Relaxed surfaces of TiSe (P-6m2)

Miller indices refer to the conventional cell with roughly a = 3.4 Å, c = 3.4 Å. A slab's termination, or an adsorbate's site, needn't be the most stable one. Unless it was free, the lattice is the bulk crystal's, which may come from another functional.

A (21-31) slab (15 Se and 15 Ti atoms), relaxed in r2SCAN with the first 14 atoms held:
30
Lattice="4.8071 0 0 -1.2686 6.698 0 0 0 30.4548" pbc="T T F"
Ti 1.162 1.926 11.598
Se 3.565 1.49 12.484
Ti 3.538 4.082 12.661
Se 1.135 3.646 13.546
Ti 1.108 6.238 13.723
Se 3.512 5.802 14.608
Ti -0.053 1.696 14.785
Se 2.35 1.26 15.67
Ti 2.323 3.852 15.847
Se -0.08 3.416 16.732
Ti -0.107 6.008 16.909
Se 2.297 5.572 17.794
Ti 3.538 1.466 17.971
Se 1.135 1.029 18.856
Se -0.031 5.073 7.332
Ti 2.378 5.229 8.165
Se 3.644 1.07 8.421
Ti 1.238 0.469 9.094
Ti -0.013 4.189 9.688
Se 2.381 3.775 10.267
Ti 2.31 6.37 10.637
Se -0.076 6.035 11.451
Ti 1.097 3.632 19.06
Se 3.513 3.189 19.907
Ti 3.491 5.806 20.08
Se 1.038 5.305 21.036
Ti 2.335 1.286 21.192
Se -0.064 0.703 22.109
Ti -0.015 3.226 22.106
Se 2.379 2.964 23.126

A (10-11) slab (7 Se and 7 Ti atoms), relaxed in r2SCAN with the first 6 atoms held:
14
Lattice="3.4179 0 0 1.709 4.493 0 0 0 28.4323" pbc="T T F"
Se 1.709 0.621 11.804
Ti 3.418 2.543 12.175
Se 1.709 3.164 14.031
Ti 1.709 0.593 14.402
Se 3.418 1.214 16.257
Ti 1.709 3.136 16.629
Se 3.418 0.019 7.248
Ti 1.709 1.803 7.881
Se 3.418 2.569 9.596
Ti 3.418 0.018 9.886
Se 3.418 3.761 18.427
Ti 3.418 1.202 19.002
Ti 3.418 3.92 20.843
Se 1.709 1.968 21.011

A (11-20) slab (9 Se and 9 Ti atoms), relaxed in r2SCAN:
18
Lattice="3.3802 0 0 0 5.9201 0 0 0 28.3718" pbc="T T F"
Se 1.69 3.834 7.067
Ti 0 5.524 7.859
Se 1.69 1.074 9.04
Ti 0 3.084 9.034
Ti 0 0.051 10.769
Se 1.69 3.999 10.779
Se 1.69 1.052 12.474
Ti 0 3.022 12.475
Ti 0 0.072 14.186
Se 1.69 4.017 14.186
Se 1.69 1.052 15.898
Ti 0 3.022 15.897
Ti 0 0.051 17.603
Se 1.69 3.999 17.593
Se 1.69 1.074 19.332
Ti 0 3.084 19.338
Ti 0 5.524 20.512
Se 1.69 3.834 21.304

A (20-21) slab (12 Se and 12 Ti atoms), relaxed in r2SCAN with the first 10 atoms held:
24
Lattice="3.4179 0 0 1.709 7.3799 0 0 0 29.8392" pbc="T T F"
Se 1.709 7.345 11.643
Ti 1.709 5.005 12.773
Se 3.418 3.062 12.999
Ti 3.418 0.722 14.129
Se 3.418 6.158 14.355
Ti 3.418 3.818 15.485
Se 1.709 1.874 15.71
Ti 3.418 6.915 16.84
Se 1.709 4.971 17.066
Ti 1.709 2.631 18.196
Se 3.418 5.135 7.414
Ti 1.709 6.924 7.84
Se 1.709 1.208 8.749
Ti 3.418 3.063 8.927
Ti 3.418 6.138 9.952
Se 1.709 4.212 10.356
Ti 1.709 1.899 11.41
Se 3.418 0.686 18.455
Ti 1.709 5.768 19.619
Se 3.418 3.798 19.675
Ti 3.418 1.555 20.926
Se 3.418 6.919 21.328
Ti 3.418 4.484 21.992
Se 1.709 2.746 22.651
